Relaxed structures from a DFT study of interstitial Rh at the 1/2⟨110⟩ edge dislocation in Rh (Fm-3m)

They can include metastable forms and reference structures, such as a clean host or a free molecule. Learned potentials proposed many of the starting structures, and made any amorphous part.

The defect in the dipole's cell (Rh745), relaxed in PBEsol with the first 504 atoms held:
745
Lattice="41.6992 0 0 0.0692 26.1953 2.3156 0 0 9.2623" pbc="T T T"
Rh 36.153 1.019 0.745
Rh 14 1.176 0.719
Rh 38.925 1.153 0.724
Rh 0.006 1.285 0.7
Rh 11.214 1.309 0.691
Rh 2.791 1.379 0.671
Rh 5.601 1.407 0.656
Rh 8.422 1.389 0.664
Rh 22.491 7.32 0.716
Rh 25.157 7.276 0.715
Rh 27.825 7.275 0.715
Rh 30.493 7.317 0.715
Rh 19.832 7.403 0.717
Rh 33.156 7.396 0.716
Rh 17.188 7.516 0.725
Rh 35.806 7.503 0.72
Rh 38.43 7.634 0.739
Rh 33.389 0.894 0.767
Rh 14.578 7.658 0.751
Rh 12.017 7.824 0.811
Rh 41.007 7.792 0.788
Rh 1.848 7.905 0.868
Rh 4.384 7.889 0.949
Rh 9.481 7.899 0.9
Rh 6.939 7.875 0.963
Rh 7.033 3.547 1.344
Rh 12.718 3.399 1.441
Rh 1.308 3.503 1.411
Rh 9.903 3.521 1.391
Rh 4.162 3.551 1.354
Rh 29.216 2.93 1.529
Rh 31.953 3.004 1.519
Rh 34.696 3.109 1.502
Rh 37.447 3.234 1.481
Rh 15.493 3.253 1.474
Rh 40.213 3.371 1.452
Rh 21.224 9.548 1.485
Rh 23.859 9.484 1.477
Rh 26.498 9.463 1.474
Rh 29.138 9.481 1.477
Rh 31.776 9.541 1.483
Rh 18.597 9.649 1.496
Rh 34.407 9.638 1.492
Rh 15.987 9.783 1.515
Rh 37.022 9.764 1.509
Rh 13.395 9.936 1.548
Rh 39.62 9.91 1.537
Rh 34.248 16.243 1.51
Rh 36.844 16.389 1.54
Rh 0.509 10.043 1.577
Rh 3.093 10.103 1.615
Rh 5.663 10.103 1.632
Rh 8.229 10.099 1.623
Rh 10.809 10.058 1.59
Rh 39.457 16.518 1.558
Rh 0.388 16.619 1.567
Rh 10.941 16.633 1.568
Rh 3.026 16.684 1.574
Rh 5.665 16.708 1.577
Rh 8.304 16.691 1.575
Rh 5.607 5.671 1.94
Rh 2.731 5.662 2.002
Rh 8.459 5.662 1.965
Rh 11.401 5.601 2.108
Rh 16.992 5.339 2.244
Rh 35.967 5.327 2.25
Rh 14.24 5.472 2.208
Rh 38.702 5.452 2.223
Rh 41.498 5.583 2.156
Rh 30.432 11.698 2.241
Rh 7.062 25.436 2.25
Rh 25.132 5.09 2.277
Rh 27.836 5.09 2.277
Rh 30.541 5.136 2.273
Rh 19.714 5.225 2.262
Rh 33.25 5.219 2.264
Rh 33.052 11.78 2.257
Rh 35.662 11.901 2.276
Rh 38.263 12.043 2.299
Rh 14.754 12.065 2.305
Rh 12.157 12.201 2.336
Rh 40.862 12.181 2.328
Rh 35.438 18.519 2.309
Rh 38.056 18.652 2.33
Rh 1.667 18.846 2.336
Rh 40.704 18.763 2.335
Rh 4.334 18.893 2.336
Rh 7.002 18.897 2.336
Rh 9.669 18.858 2.336
Rh 34.92 25 2.33
Rh 37.693 25.135 2.309
Rh 12.598 25.284 2.283
Rh 40.458 25.262 2.287
Rh 1.52 25.368 2.266
Rh 4.286 25.429 2.251
Rh 9.834 25.385 2.261
Rh 1.765 12.274 2.36
Rh 4.365 12.309 2.383
Rh 6.959 12.308 2.386
Rh 9.555 12.281 2.368
Rh 37.538 1.086 3.05
Rh 12.607 1.247 3.021
Rh 40.314 1.221 3.028
Rh 1.398 1.339 3
Rh 4.191 1.401 2.976
Rh 7.014 1.404 2.972
Rh 9.82 1.358 2.991
Rh 23.824 7.293 3.031
Rh 26.491 7.27 3.03
Rh 29.16 7.291 3.031
Rh 21.16 7.357 3.032
Rh 31.826 7.352 3.031
Rh 34.484 7.447 3.033
Rh 18.507 7.456 3.035
Rh 15.878 7.583 3.05
Rh 37.122 7.566 3.042
Rh 31.704 13.924 3.019
Rh 34.305 14.039 3.05
Rh 32.009 0.839 3.093
Rh 34.77 0.955 3.071
Rh 13.291 7.742 3.093
Rh 39.725 7.71 3.074
Rh 0.58 7.864 3.14
Rh 36.904 14.182 3.078
Rh 13.514 14.338 3.102
Rh 39.507 14.319 3.099
Rh 0.423 14.427 3.116
Rh 10.9 14.44 3.12
Rh 3.044 14.491 3.131
Rh 5.663 14.512 3.139
Rh 8.281 14.496 3.134
Rh 36.52 20.767 3.131
Rh 39.245 20.887 3.111
Rh 0.26 20.987 3.099
Rh 11.084 21.003 3.098
Rh 2.967 21.057 3.092
Rh 5.671 21.086 3.089
Rh 8.376 21.067 3.091
Rh 3.115 7.908 3.229
Rh 10.748 7.88 3.169
Rh 33.753 20.635 3.176
Rh 5.66 7.875 3.282
Rh 8.213 7.888 3.255
Rh 2.727 3.541 3.696
Rh 5.598 3.55 3.658
Rh 8.47 3.543 3.677
Rh 11.318 3.47 3.736
Rh 30.584 2.962 3.841
Rh 33.324 3.054 3.827
Rh 36.07 3.17 3.808
Rh 14.108 3.325 3.774
Rh 38.828 3.302 3.783
Rh 41.604 3.441 3.75
Rh 22.541 9.511 3.796
Rh 25.179 9.468 3.791
Rh 27.818 9.467 3.79
Rh 30.457 9.506 3.795
Rh 19.909 9.594 3.805
Rh 33.093 9.586 3.803
Rh 17.29 9.713 3.82
Rh 35.717 9.698 3.815
Rh 38.323 9.835 3.837
Rh 14.689 9.859 3.846
Rh 32.954 16.171 3.806
Rh 35.545 16.317 3.842
Rh 1.567 23.199 3.843
Rh 9.782 23.215 3.841
Rh 4.304 23.256 3.836
Rh 7.043 23.263 3.835
Rh 12.102 10.006 3.884
Rh 40.914 9.983 3.872
Rh 1.802 10.084 3.913
Rh 4.38 10.106 3.942
Rh 6.945 10.101 3.946
Rh 9.517 10.087 3.924
Rh 38.149 16.457 3.866
Rh 12.256 16.589 3.879
Rh 40.77 16.573 3.879
Rh 1.706 16.656 3.886
Rh 4.346 16.701 3.892
Rh 6.985 16.704 3.892
Rh 9.623 16.667 3.887
Rh 35.018 22.852 3.903
Rh 37.778 22.985 3.877
Rh 40.526 23.104 3.858
Rh 9.921 5.642 4.338
Rh 4.181 5.672 4.271
Rh 7.027 5.668 4.258
Rh 1.252 5.631 4.398
Rh 15.623 5.404 4.545
Rh 12.839 5.542 4.488
Rh 40.089 5.519 4.515
Rh 23.779 5.109 4.591
Rh 26.484 5.084 4.593
Rh 29.188 5.107 4.591
Rh 21.071 5.178 4.583
Rh 31.895 5.173 4.585
Rh 18.355 5.279 4.57
Rh 34.607 5.27 4.573
Rh 37.33 5.388 4.554
Rh 29.122 11.675 4.55
Rh 31.743 11.733 4.564
Rh 34.359 11.836 4.581
Rh 16.052 11.989 4.606
Rh 36.964 11.971 4.602
Rh 13.456 12.138 4.636
Rh 39.562 12.115 4.629
Rh 34.145 18.441 4.602
Rh 36.742 18.589 4.638
Rh 39.378 18.711 4.65
Rh 36.308 25.068 4.635
Rh 39.076 25.2 4.614
Rh 0.14 25.319 4.592
Rh 11.216 25.34 4.587
Rh 2.901 25.405 4.573
Rh 5.673 25.44 4.565
Rh 8.449 25.417 4.569
Rh 0.464 12.235 4.659
Rh 10.856 12.248 4.668
Rh 3.066 12.298 4.689
Rh 5.662 12.311 4.703
Rh 8.256 12.3 4.695
Rh 0.334 18.808 4.651
Rh 11.001 18.823 4.651
Rh 3 18.874 4.652
Rh 5.669 18.9 4.652
Rh 8.336 18.883 4.652
Rh 33.53 24.933 4.658
Rh 0.006 1.285 5.331
Rh 11.214 1.309 5.322
Rh 2.791 1.379 5.302
Rh 5.601 1.407 5.287
Rh 8.422 1.389 5.295
Rh 22.491 7.32 5.347
Rh 25.157 7.276 5.346
Rh 27.825 7.275 5.346
Rh 30.493 7.317 5.347
Rh 19.832 7.403 5.348
Rh 33.156 7.396 5.347
Rh 33.389 0.894 5.398
Rh 36.153 1.019 5.376
Rh 14 1.176 5.35
Rh 38.925 1.153 5.355
Rh 17.188 7.516 5.356
Rh 35.806 7.503 5.351
Rh 38.43 7.634 5.37
Rh 14.578 7.658 5.382
Rh 12.017 7.824 5.443
Rh 41.007 7.792 5.419
Rh 33.005 13.975 5.351
Rh 35.604 14.11 5.38
Rh 38.204 14.253 5.405
Rh 12.208 14.394 5.427
Rh 40.813 14.378 5.423
Rh 1.733 14.465 5.44
Rh 9.59 14.474 5.443
Rh 37.885 20.829 5.435
Rh 40.603 20.94 5.42
Rh 1.614 21.026 5.41
Rh 9.729 21.04 5.409
Rh 4.32 21.077 5.406
Rh 7.023 21.083 5.405
Rh 1.848 7.905 5.5
Rh 9.481 7.899 5.531
Rh 4.354 14.506 5.452
Rh 6.972 14.509 5.454
Rh 35.145 20.702 5.464
Rh 4.384 7.889 5.58
Rh 6.939 7.875 5.594
Rh 1.308 3.503 6.042
Rh 7.033 3.547 5.975
Rh 9.903 3.521 6.022
Rh 4.162 3.551 5.985
Rh 34.696 3.109 6.133
Rh 37.447 3.234 6.112
Rh 15.493 3.252 6.105
Rh 12.718 3.399 6.072
Rh 40.213 3.371 6.083
Rh 21.224 9.548 6.116
Rh 23.859 9.484 6.108
Rh 26.498 9.463 6.105
Rh 29.138 9.481 6.108
Rh 31.776 9.541 6.114
Rh 18.597 9.649 6.127
Rh 34.407 9.638 6.123
Rh 15.987 9.783 6.147
Rh 37.022 9.764 6.14
Rh 34.248 16.243 6.141
Rh 5.673 23.266 6.15
Rh 29.216 2.93 6.161
Rh 31.953 3.004 6.15
Rh 13.395 9.936 6.179
Rh 39.62 9.91 6.169
Rh 0.509 10.043 6.208
Rh 3.093 10.103 6.246
Rh 10.809 10.058 6.221
Rh 36.844 16.389 6.171
Rh 39.457 16.518 6.189
Rh 0.388 16.619 6.198
Rh 10.941 16.633 6.199
Rh 3.026 16.684 6.205
Rh 5.665 16.708 6.208
Rh 8.304 16.691 6.206
Rh 33.633 22.782 6.235
Rh 36.4 22.92 6.205
Rh 39.153 23.047 6.183
Rh 0.198 23.155 6.166
Rh 2.935 23.233 6.154
Rh 8.413 23.245 6.153
Rh 11.152 23.174 6.163
Rh 5.663 10.103 6.263
Rh 8.229 10.099 6.254
Rh 2.731 5.662 6.633
Rh 5.607 5.671 6.571
Rh 8.459 5.662 6.597
Rh 11.401 5.601 6.739
Rh 14.24 5.472 6.839
Rh 41.498 5.583 6.787
Rh 25.132 5.09 6.908
Rh 27.836 5.09 6.908
Rh 30.541 5.136 6.904
Rh 19.714 5.225 6.893
Rh 33.25 5.219 6.895
Rh 16.992 5.339 6.875
Rh 35.967 5.327 6.881
Rh 38.702 5.452 6.854
Rh 30.432 11.698 6.872
Rh 33.052 11.78 6.888
Rh 35.662 11.901 6.907
Rh 38.263 12.043 6.93
Rh 14.754 12.065 6.936
Rh 35.438 18.519 6.94
Rh 37.693 25.135 6.94
Rh 12.598 25.284 6.914
Rh 40.458 25.262 6.919
Rh 1.52 25.368 6.897
Rh 4.286 25.429 6.883
Rh 7.062 25.436 6.881
Rh 9.834 25.385 6.892
Rh 12.157 12.201 6.967
Rh 40.862 12.181 6.959
Rh 1.765 12.274 6.991
Rh 4.365 12.309 7.014
Rh 6.959 12.308 7.017
Rh 9.555 12.281 6.999
Rh 38.056 18.652 6.961
Rh 1.667 18.846 6.967
Rh 40.704 18.763 6.967
Rh 4.334 18.893 6.967
Rh 7.002 18.897 6.967
Rh 9.669 18.858 6.967
Rh 34.92 25 6.961
Rh 1.398 1.339 7.631
Rh 4.191 1.401 7.607
Rh 7.014 1.404 7.603
Rh 9.82 1.358 7.622
Rh 31.704 13.924 7.65
Rh 32.009 0.839 7.724
Rh 34.77 0.955 7.702
Rh 37.538 1.086 7.681
Rh 12.607 1.247 7.652
Rh 40.314 1.221 7.659
Rh 23.824 7.293 7.662
Rh 26.491 7.27 7.661
Rh 29.16 7.291 7.662
Rh 21.16 7.357 7.663
Rh 31.826 7.352 7.662
Rh 34.484 7.447 7.663
Rh 18.507 7.456 7.666
Rh 15.878 7.583 7.681
Rh 37.122 7.566 7.673
Rh 13.291 7.742 7.723
Rh 39.725 7.71 7.705
Rh 34.305 14.039 7.682
Rh 36.904 14.182 7.709
Rh 13.514 14.338 7.733
Rh 39.507 14.319 7.73
Rh 0.423 14.427 7.747
Rh 39.245 20.887 7.742
Rh 0.26 20.987 7.73
Rh 11.084 21.003 7.729
Rh 2.967 21.057 7.723
Rh 5.671 21.086 7.721
Rh 8.376 21.067 7.722
Rh 0.58 7.864 7.771
Rh 10.748 7.88 7.8
Rh 10.9 14.44 7.751
Rh 3.044 14.491 7.762
Rh 5.663 14.512 7.77
Rh 8.281 14.496 7.765
Rh 33.753 20.635 7.808
Rh 36.52 20.767 7.763
Rh 3.115 7.909 7.86
Rh 5.66 7.875 7.913
Rh 8.213 7.888 7.885
Rh 2.727 3.541 8.327
Rh 5.598 3.55 8.288
Rh 8.47 3.543 8.308
Rh 36.07 3.17 8.439
Rh 14.108 3.325 8.405
Rh 38.828 3.302 8.414
Rh 41.604 3.441 8.381
Rh 11.318 3.469 8.366
Rh 22.541 9.511 8.427
Rh 25.179 9.468 8.421
Rh 27.818 9.467 8.421
Rh 30.457 9.506 8.426
Rh 19.909 9.594 8.436
Rh 33.093 9.586 8.434
Rh 35.717 9.698 8.446
Rh 32.954 16.171 8.437
Rh 30.584 2.962 8.472
Rh 33.324 3.054 8.457
Rh 17.29 9.713 8.451
Rh 38.323 9.835 8.468
Rh 14.689 9.859 8.477
Rh 12.102 10.006 8.515
Rh 40.914 9.983 8.503
Rh 1.802 10.084 8.544
Rh 35.545 16.317 8.473
Rh 38.149 16.457 8.497
Rh 12.256 16.589 8.51
Rh 40.77 16.573 8.51
Rh 1.706 16.656 8.517
Rh 4.346 16.701 8.523
Rh 6.985 16.704 8.523
Rh 9.623 16.667 8.518
Rh 35.018 22.852 8.534
Rh 37.778 22.985 8.508
Rh 40.526 23.104 8.489
Rh 1.567 23.199 8.474
Rh 9.782 23.215 8.472
Rh 4.304 23.256 8.467
Rh 7.043 23.263 8.466
Rh 4.38 10.106 8.573
Rh 6.945 10.101 8.577
Rh 9.517 10.087 8.555
Rh 4.181 5.672 8.902
Rh 7.027 5.668 8.889
Rh 1.251 5.631 9.029
Rh 9.921 5.642 8.969
Rh 12.839 5.542 9.119
Rh 40.089 5.519 9.145
Rh 23.779 5.109 9.221
Rh 26.484 5.084 9.224
Rh 29.188 5.107 9.222
Rh 21.071 5.178 9.214
Rh 31.895 5.173 9.216
Rh 18.355 5.279 9.201
Rh 34.607 5.27 9.204
Rh 15.623 5.404 9.176
Rh 37.33 5.388 9.185
Rh 29.122 11.675 9.181
Rh 31.743 11.733 9.195
Rh 34.359 11.836 9.212
Rh 16.052 11.989 9.237
Rh 36.964 11.971 9.233
Rh 34.145 18.441 9.233
Rh 39.076 25.2 9.245
Rh 0.14 25.319 9.223
Rh 11.216 25.34 9.218
Rh 2.901 25.405 9.204
Rh 5.673 25.44 9.196
Rh 8.449 25.417 9.2
Rh 13.456 12.138 9.266
Rh 39.562 12.115 9.259
Rh 0.464 12.235 9.29
Rh 10.856 12.248 9.299
Rh 3.066 12.298 9.32
Rh 5.662 12.311 9.334
Rh 8.256 12.3 9.326
Rh 36.742 18.589 9.269
Rh 39.378 18.711 9.28
Rh 0.334 18.808 9.282
Rh 11.001 18.823 9.282
Rh 3 18.874 9.282
Rh 5.669 18.9 9.283
Rh 8.336 18.883 9.282
Rh 33.53 24.933 9.288
Rh 36.308 25.068 9.266
Rh 33.005 13.975 9.982
Rh 35.604 14.11 10.011
Rh 38.204 14.253 10.035
Rh 1.614 21.026 10.041
Rh 9.729 21.04 10.04
Rh 4.32 21.078 10.036
Rh 7.023 21.083 10.036
Rh 12.208 14.394 10.057
Rh 40.813 14.378 10.054
Rh 1.733 14.465 10.071
Rh 4.354 14.506 10.083
Rh 6.972 14.509 10.085
Rh 9.59 14.474 10.074
Rh 35.145 20.702 10.095
Rh 37.885 20.829 10.066
Rh 40.603 20.94 10.051
Rh 36.4 22.92 10.836
Rh 39.153 23.047 10.813
Rh 0.198 23.155 10.796
Rh 2.935 23.233 10.785
Rh 8.413 23.245 10.784
Rh 11.152 23.174 10.794
Rh 5.673 23.266 10.781
Rh 33.633 22.782 10.866
Rh 19.563 0.886 0.742
Rh 16.784 1.035 0.73
Rh 25.111 0.745 0.79
Rh 22.328 0.776 0.766
Rh 27.886 0.756 0.799
Rh 30.645 0.806 0.789
Rh 23.944 16.048 1.448
Rh 23.743 2.925 1.52
Rh 26.485 2.912 1.53
Rh 21.006 2.996 1.507
Rh 18.26 3.114 1.49
Rh 26.505 16.041 1.451
Rh 29.079 16.047 1.456
Rh 21.354 16.105 1.476
Rh 31.661 16.113 1.479
Rh 18.761 16.24 1.502
Rh 16.17 16.399 1.534
Rh 13.563 16.53 1.554
Rh 22.574 11.701 2.247
Rh 25.192 11.656 2.239
Rh 27.811 11.657 2.236
Rh 22.719 18.202 2.202
Rh 27.795 18.236 2.169
Rh 25.246 18.291 2.155
Rh 30.326 18.251 2.213
Rh 20.146 18.365 2.235
Rh 22.426 5.134 2.27
Rh 19.958 11.789 2.261
Rh 17.351 11.913 2.279
Rh 32.863 18.361 2.268
Rh 17.565 18.526 2.29
Rh 14.95 18.662 2.312
Rh 12.316 18.775 2.327
Rh 20.955 24.839 2.313
Rh 18.143 25.011 2.303
Rh 15.361 25.163 2.294
Rh 21.774 20.462 2.4
Rh 23.781 24.802 2.362
Rh 26.615 24.79 2.393
Rh 29.399 24.809 2.387
Rh 32.162 24.884 2.358
Rh 18.177 0.956 3.05
Rh 15.392 1.109 3.039
Rh 26.502 13.848 2.998
Rh 21.308 13.931 3.027
Rh 23.91 13.871 3.003
Rh 29.101 13.86 3.004
Rh 18.705 14.046 3.049
Rh 23.711 0.742 3.092
Rh 26.504 0.747 3.114
Rh 20.945 0.824 3.07
Rh 29.267 0.776 3.113
Rh 16.111 14.193 3.074
Rh 19.123 20.626 3.071
Rh 16.413 20.784 3.077
Rh 13.751 20.906 3.089
Rh 30.945 20.533 3.288
Rh 28.12 20.484 3.43
Rh 25.235 20.509 3.509
Rh 25.111 2.908 3.84
Rh 27.855 2.922 3.847
Rh 22.374 2.955 3.828
Rh 19.634 3.052 3.814
Rh 16.881 3.182 3.796
Rh 27.787 16.044 3.766
Rh 22.646 16.085 3.786
Rh 25.215 16.071 3.765
Rh 30.368 16.071 3.783
Rh 20.056 16.175 3.8
Rh 17.469 16.326 3.836
Rh 14.87 16.468 3.859
Rh 20.818 22.669 3.871
Rh 23.898 22.733 3.938
Rh 32.265 22.725 3.94
Rh 18.005 22.869 3.864
Rh 15.248 23.015 3.857
Rh 12.512 23.13 3.851
Rh 26.672 22.628 4.022
Rh 29.485 22.647 3.989
Rh 29.058 18.233 4.504
Rh 21.409 18.304 4.548
Rh 23.96 18.33 4.495
Rh 26.518 18.279 4.468
Rh 21.264 11.738 4.569
Rh 23.882 11.677 4.556
Rh 26.501 11.651 4.551
Rh 18.652 11.847 4.585
Rh 31.59 18.294 4.557
Rh 18.852 18.444 4.586
Rh 16.255 18.596 4.616
Rh 13.634 18.723 4.635
Rh 22.506 20.705 4.571
Rh 19.551 24.92 4.625
Rh 16.748 25.089 4.614
Rh 13.976 25.228 4.603
Rh 22.339 24.774 4.656
Rh 25.223 24.797 4.717
Rh 28.013 24.792 4.709
Rh 30.779 24.838 4.688
Rh 27.803 13.843 5.312
Rh 22.607 13.892 5.329
Rh 25.205 13.854 5.312
Rh 30.403 13.883 5.327
Rh 25.098 0.73 5.418
Rh 22.33 0.775 5.392
Rh 27.888 0.757 5.432
Rh 30.647 0.808 5.421
Rh 19.565 0.882 5.374
Rh 16.781 1.039 5.362
Rh 20.006 13.985 5.351
Rh 17.41 14.126 5.379
Rh 14.812 14.266 5.402
Rh 17.72 20.713 5.36
Rh 15.075 20.846 5.4
Rh 12.408 20.959 5.409
Rh 20.293 20.499 5.483
Rh 32.38 20.574 5.533
Rh 29.536 20.503 5.676
Rh 26.775 20.508 5.776
Rh 23.743 2.926 6.148
Rh 21.005 2.996 6.137
Rh 18.261 3.114 6.121
Rh 26.508 16.033 6.073
Rh 29.079 16.047 6.087
Rh 21.352 16.126 6.105
Rh 23.931 16.061 6.085
Rh 31.661 16.114 6.11
Rh 18.765 16.247 6.139
Rh 24.216 20.365 6.081
Rh 26.48 2.907 6.158
Rh 16.168 16.397 6.164
Rh 13.562 16.53 6.184
Rh 19.379 22.794 6.195
Rh 16.613 22.947 6.176
Rh 13.877 23.075 6.168
Rh 22.333 22.608 6.319
Rh 28.104 22.648 6.326
Rh 25.276 22.663 6.314
Rh 30.884 22.677 6.28
Rh 25.272 18.192 6.828
Rh 27.8 18.249 6.797
Rh 30.326 18.249 6.845
Rh 22.688 18.289 6.831
Rh 22.426 5.132 6.902
Rh 22.572 11.699 6.878
Rh 25.192 11.658 6.866
Rh 27.812 11.655 6.866
Rh 19.957 11.79 6.892
Rh 17.351 11.913 6.909
Rh 20.145 18.36 6.902
Rh 32.864 18.361 6.899
Rh 17.552 18.524 6.914
Rh 14.944 18.661 6.942
Rh 20.945 24.837 6.946
Rh 18.133 25.016 6.937
Rh 15.361 25.163 6.924
Rh 12.316 18.776 6.959
Rh 23.774 24.756 6.988
Rh 26.627 24.788 7.036
Rh 29.401 24.813 7.02
Rh 32.162 24.884 6.989
Rh 26.504 13.843 7.627
Rh 23.908 13.862 7.634
Rh 29.102 13.857 7.634
Rh 23.717 0.749 7.721
Rh 26.498 0.743 7.742
Rh 20.947 0.818 7.698
Rh 29.267 0.776 7.745
Rh 18.174 0.959 7.682
Rh 15.392 1.11 7.671
Rh 21.307 13.937 7.652
Rh 18.707 14.05 7.683
Rh 16.109 14.189 7.704
Rh 19.039 20.633 7.662
Rh 16.41 20.783 7.706
Rh 13.756 20.907 7.721
Rh 30.946 20.532 7.919
Rh 22.342 20.529 8.118
Rh 28.117 20.491 8.065
Rh 25.424 20.446 8.202
Rh 19.637 3.05 8.444
Rh 16.881 3.182 8.428
Rh 25.219 16.036 8.404
Rh 27.792 16.038 8.394
Rh 22.644 16.083 8.408
Rh 30.37 16.069 8.414
Rh 20.058 16.171 8.44
Rh 25.111 2.91 8.47
Rh 27.851 2.919 8.476
Rh 22.374 2.953 8.461
Rh 17.464 16.319 8.465
Rh 14.868 16.467 8.491
Rh 20.828 22.669 8.515
Rh 18.001 22.878 8.509
Rh 15.246 23.015 8.487
Rh 12.512 23.129 8.481
Rh 23.852 22.601 8.607
Rh 29.488 22.649 8.625
Rh 32.265 22.724 8.571
Rh 26.685 22.644 8.66
Rh 26.53 18.232 9.126
Rh 29.064 18.234 9.135
Rh 23.961 18.285 9.107
Rh 26.503 11.649 9.181
Rh 21.265 11.739 9.2
Rh 23.882 11.672 9.187
Rh 18.652 11.845 9.215
Rh 21.421 18.288 9.174
Rh 31.592 18.292 9.188
Rh 18.837 18.434 9.204
Rh 16.25 18.594 9.248
Rh 16.744 25.092 9.247
Rh 13.976 25.228 9.234
Rh 13.634 18.724 9.268
Rh 22.351 24.795 9.263
Rh 25.2 24.777 9.326
Rh 28.016 24.794 9.345
Rh 30.78 24.838 9.321
Rh 19.547 24.921 9.255
Rh 20.252 20.512 9.839
Rh 25.211 13.836 9.946
Rh 27.803 13.846 9.945
Rh 22.61 13.893 9.957
Rh 30.403 13.883 9.958
Rh 20.006 13.978 9.987
Rh 17.407 14.117 10.008
Rh 14.812 14.267 10.034
Rh 17.713 20.708 10.023
Rh 15.079 20.848 10.034
Rh 12.407 20.959 10.039
Rh 32.371 20.574 10.164
Rh 29.518 20.504 10.31
Rh 23.943 20.52 10.403
Rh 26.711 20.472 10.462
Rh 19.406 22.789 10.824
Rh 16.615 22.948 10.809
Rh 13.879 23.074 10.8
Rh 22.426 22.721 10.858
Rh 30.881 22.675 10.911
Rh 25.279 22.65 10.958
Rh 28.084 22.636 10.963
